Relaxed crystal structures

Ta2CrB2 (P4/mbm), relaxed in PBEsol:
{"group": "P4/mbm", "cell": {"a": 5.883, "c": 3.217}, "sites": [["Ta", "4g", 0.1805, 0.6805, 0], ["Cr", "2b", 0, 0, 0.5], ["B", "4h", 0.3881, 0.8881, 0.5]]}

Ta3Nb2B6 (Amm2), relaxed in r2SCAN:
{"group": "Amm2", "cell": {"a": 3.296, "b": 3.147, "c": 22.708}, "sites": [["Nb", "2a", 0, 0, 0], ["Nb", "2a", 0, 0, 0.3854], ["Ta", "2a", 0, 0, 0.6144], ["Ta", "2b", 0.5, 0, 0.1942], ["Ta", "2b", 0.5, 0, 0.8052], ["B", "2a", 0, 0, 0.2729], ["B", "2a", 0, 0, 0.7263], ["B", "2b", 0.5, 0, 0.0826], ["B", "2b", 0.5, 0, 0.9177], ["B", "2b", 0.5, 0, 0.4602], ["B", "2b", 0.5, 0, 0.5397]]}
